Relaxed point defects in AlN (Fm-3m)

Each is one defect in a periodic cell, named by the atoms that it adds and removes. Nearby atoms may have rearranged, and its site needn't be the most stable one. Unless it was free, the lattice is the bulk crystal's, which may come from another functional.

Cd in place of one Al atom (Al79CdN80, charge -1), relaxed in r2SCAN:
160
Lattice="-4.0379 8.0758 8.0758 -8.0758 8.0758 -4.0379 -4.0379 -8.0758 8.0758" pbc="T T T"
N -4.038 4.038 -2.019
Al -8.076 6.049 -2.011
N -6.054 6.055 -2.016
N -8.077 8.076 -1.843
Cd 0 0 0
N -4.057 2.037 -0.002
Al -2.027 2.027 0
Al -8.076 4.035 0.004
N -6.058 4.042 0.001
Al -4.042 4.041 -0.001
N -8.078 6.039 0.019
Al -10.095 6.058 0.002
Al -6.061 6.059 0.004
Al -8.08 8.076 0.039
Al -10.095 10.094 0.002
Al -6.057 0 2.019
N -4.06 0 2.035
Al -2.029 0 2.026
N -10.091 2.021 2.017
Al -8.072 2.017 2.023
N -6.057 2.022 2.019
Al -4.042 2.017 2.015
N -2.022 2.021 2.021
Al -10.097 4.04 2.02
N -8.075 4.034 2.021
Al -6.057 4.038 2.019
N -4.039 4.034 2.018
Al -8.076 6.048 2.02
N -10.097 6.058 2.02
N -6.057 6.054 2.019
Al -10.104 8.076 2.018
N -8.082 8.076 2.018
Al -6.057 8.076 2.019
N -10.097 10.094 2.02
Al -8.076 10.103 2.02
Al -10.097 12.112 2.021
N -2.019 -4.038 4.038
Al -6.056 -2.028 4.039
N -4.042 -2.017 4.035
N -9.918 0 4.039
Al -8.036 0 4.042
N -6.058 0 4.044
Al -4.045 0 4.038
Al -10.087 2.027 4.038
N -8.056 2.037 4.041
Al -6.056 2.028 4.039
N -4.042 2.017 4.035
Al -8.072 4.041 4.039
N -6.055 4.042 4.037
Al -4.037 4.035 4.034
N -2.019 4.038 4.038
N -10.076 4.057 4.038
N -4.035 6.039 4.018
Al -10.088 6.058 4.036
N -8.072 6.059 4.034
Al -6.053 6.059 4.034
N -10.099 8.076 4.029
Al -8.076 8.076 4.031
N -6.073 8.076 4.016
Al -10.088 10.094 4.036
N -8.072 10.093 4.034
N -10.076 12.095 4.038
N -2.043 0 4.056
N -4.038 -4.019 6.038
Al -4.04 -2.018 6.05
N -4.038 4.019 6.038
Al -4.037 6.049 6.049
Al -10.094 8.076 6.047
N -8.094 8.076 6.033
Al -6.064 8.076 6.047
Al -6.055 -4.036 6.059
Al -8.073 -2.018 6.057
N -6.056 -2.018 6.059
Al -10.088 0 6.066
N -8.058 0 6.081
Al -6.058 0 6.067
N -4.047 0 6.061
Al -12.114 2.027 6.065
N -10.092 2.021 6.06
Al -8.073 2.018 6.057
N -6.056 2.018 6.059
Al -4.04 2.018 6.05
Al -10.096 4.04 6.055
N -8.076 4.038 6.057
Al -6.055 4.036 6.059
N -12.113 4.057 6.075
Al -12.112 6.057 6.064
N -10.095 6.058 6.055
Al -8.078 6.058 6.057
N -6.059 6.055 6.054
N -12.104 8.076 6.053
Al -12.112 10.094 6.064
N -10.095 10.094 6.055
Al -8.078 10.094 6.057
N -12.113 12.095 6.076
Al -10.096 12.112 6.055
N -4.038 -5.882 8.076
N -6.075 -4.019 8.076
Al -4.038 -4 8.076
N -8.079 -2.017 8.08
Al -6.064 -2.018 8.078
N -4.038 -2.015 8.076
N -10.079 0 8.097
Al -8.075 0 8.083
N -6.052 0 8.085
Al -4.038 0 8.076
N -12.116 2.037 8.095
Al -10.099 2.017 8.08
N -8.079 2.017 8.08
Al -6.064 2.018 8.078
N -4.038 2.015 8.076
Al -12.114 4.041 8.08
N -10.096 4.034 8.077
Al -8.08 4.035 8.075
N -6.075 4.019 8.076
Al -4.038 4 8.076
N -4.038 5.882 8.076
Al -10.095 6.048 8.075
N -8.095 6.038 8.073
Al -6.065 6.049 8.076
N -12.11 6.058 8.079
N -14.109 8.076 8.058
Al -12.107 8.076 8.075
N -10.094 8.076 8.069
Al -8.115 8.076 8.072
N -6.233 8.076 8.075
N -12.11 10.093 8.079
Al -10.095 10.104 8.075
Al -6.055 -4.036 10.093
Al -8.075 -2.027 10.094
N -6.054 -2.018 10.094
N -8.069 0 10.096
Al -6.047 0 10.096
N -10.095 2.022 10.095
Al -8.075 2.028 10.094
N -6.055 2.018 10.094
N -12.113 4.042 10.096
Al -10.095 4.038 10.095
N -8.077 4.042 10.093
Al -6.055 4.036 10.093
N -14.129 6.055 10.092
Al -12.11 6.059 10.099
N -10.095 6.054 10.095
Al -8.08 6.059 10.091
N -6.06 6.055 10.097
Al -14.123 8.076 10.088
N -12.092 8.076 10.079
Al -6.057 -2.018 12.112
Al -8.072 0 12.075
Al -10.091 2.017 12.11
N -8.073 2.037 12.094
Al -6.057 2.018 12.112
Al -12.109 4.035 12.115
N -10.093 4.034 12.113
Al -8.075 4.041 12.11
Al -14.125 6.049 12.114
N -12.094 6.038 12.116
N -8.074 0 13.957
N -10.097 2.021 14.129
Al -8.075 2.026 14.125

Cd in place of one Al atom (Al79CdN80, charge +1, atomic moments summing to 1.6 μB), relaxed in r2SCAN:
160
Lattice="-4.0379 8.0758 8.0758 -8.0758 8.0758 -4.0379 -4.0379 -8.0758 8.0758" pbc="T T T"
N -4.038 4.038 -2.019
Al -8.077 6.03 -1.994
N -6.062 6.058 -2.02
N -8.077 8.077 -1.883
Cd 0 0 0
N -4.051 2.028 -0.003
Al -2.045 2.046 -0.003
Al -8.077 4.033 0.007
N -6.059 4.041 0
Al -4.045 4.044 -0.002
N -8.078 6.049 0.013
Al -6.059 6.057 0.005
Al -8.081 8.076 0.056
Al -6.057 0 2.019
N -4.052 0 2.024
Al -2.046 0.001 2.042
N -10.096 2.017 2.024
Al -8.069 2.021 2.021
N -6.057 2.021 2.019
Al -4.045 2.021 2.017
N -2.017 2.017 2.014
Al -10.093 4.045 2.019
N -8.076 4.036 2.022
Al -6.057 4.039 2.019
N -4.037 4.036 2.016
N -10.095 6.059 2.021
Al -8.076 6.05 2.026
N -6.057 6.057 2.019
Al -10.103 8.075 2.025
N -8.079 8.076 2.025
Al -6.057 8.076 2.019
N -10.096 10.092 2.021
Al -8.076 10.101 2.026
Al -10.094 12.107 2.02
N -2.019 -4.038 4.038
Al -6.051 -2.026 4.039
N -4.038 -2.018 4.035
Al -2.022 -2.02 4.043
N -9.958 0 4.041
Al -8.018 0 4.042
N -6.051 0 4.042
Al -4.044 0 4.042
Al -10.068 2.046 4.04
N -8.063 2.028 4.041
Al -6.051 2.026 4.038
N -4.038 2.018 4.035
Al -2.022 2.021 4.043
Al -8.069 4.044 4.039
N -6.054 4.041 4.038
Al -4.036 4.032 4.031
N -2.019 4.038 4.038
N -10.086 4.052 4.039
N -4.035 6.048 4.024
Al -10.089 6.064 4.038
N -8.072 6.058 4.038
Al -6.055 6.056 4.032
N -10.095 8.076 4.035
Al -8.079 8.075 4.032
N -6.061 8.075 4.025
Al -10.089 10.087 4.038
N -8.072 10.093 4.038
N -10.086 12.099 4.039
N -2.031 0 4.05
N -4.037 -4.023 6.048
N -4.037 4.023 6.048
Al -4.037 6.03 6.031
Al -10.098 8.076 6.048
N -8.086 8.076 6.045
Al -6.081 8.075 6.03
Al -6.057 -4.031 6.056
Al -8.072 -2.02 6.059
N -6.056 -2.016 6.058
Al -4.038 -2.012 6.051
Al -10.071 0.001 6.083
N -8.065 0 6.069
Al -6.053 0 6.065
N -4.042 -0.001 6.057
Al -12.115 2.045 6.083
N -10.1 2.018 6.056
Al -8.072 2.021 6.059
N -6.056 2.016 6.058
Al -4.038 2.011 6.052
Al -10.095 4.045 6.058
N -8.076 4.038 6.057
Al -6.057 4.031 6.056
N -12.114 4.053 6.066
Al -12.113 6.065 6.062
N -10.096 6.06 6.056
Al -8.079 6.055 6.055
N -6.052 6.058 6.058
N -12.11 8.076 6.057
Al -12.113 10.088 6.062
N -10.096 10.092 6.056
Al -8.079 10.096 6.054
N -12.114 12.099 6.066
Al -10.095 12.107 6.058
N -4.038 -5.922 8.075
N -6.065 -4.023 8.075
Al -4.038 -3.978 8.076
N -8.079 -2.017 8.076
Al -6.062 -2.011 8.076
N -4.038 -2.009 8.076
N -10.09 0.001 8.089
Al -8.073 0 8.082
N -6.056 0 8.079
Al -4.038 0 8.076
N -12.116 2.028 8.089
Al -10.097 2.02 8.082
N -8.079 2.018 8.076
Al -6.062 2.012 8.076
N -4.038 2.009 8.076
Al -12.115 4.044 8.083
N -10.097 4.035 8.075
Al -8.083 4.032 8.075
N -6.065 4.023 8.075
Al -4.038 3.978 8.076
N -4.038 5.922 8.076
Al -10.101 6.05 8.075
N -8.089 6.048 8.073
Al -6.083 6.03 8.074
N -12.113 6.058 8.079
N -14.121 8.075 8.064
Al -12.107 8.076 8.072
N -10.1 8.076 8.072
Al -8.133 8.076 8.072
N -6.193 8.076 8.073
N -12.113 10.094 8.079
Al -10.101 10.102 8.075
Al -6.058 -4.031 10.094
Al -8.075 -2.026 10.088
N -6.056 -2.016 10.093
N -8.072 0 10.089
Al -6.049 0 10.089
N -10.095 2.019 10.095
Al -8.075 2.026 10.088
N -6.056 2.017 10.093
N -12.114 4.04 10.098
Al -10.095 4.037 10.095
N -8.075 4.04 10.092
Al -6.058 4.031 10.095
N -14.134 6.059 10.099
Al -12.107 6.055 10.097
N -10.095 6.055 10.095
Al -8.083 6.055 10.093
N -6.055 6.059 10.09
Al -14.106 8.075 10.071
N -12.1 8.076 10.09
Al -6.054 -2.021 12.109
Al -8.07 0 12.057
Al -10.092 2.019 12.108
N -8.073 2.027 12.101
Al -6.054 2.02 12.109
Al -12.106 4.031 12.115
N -10.092 4.035 12.114
Al -8.074 4.043 12.107
Al -14.106 6.03 12.117
N -12.101 6.048 12.117
N -8.075 -0.001 13.997
N -10.09 2.017 14.133
Al -8.075 2.046 14.108
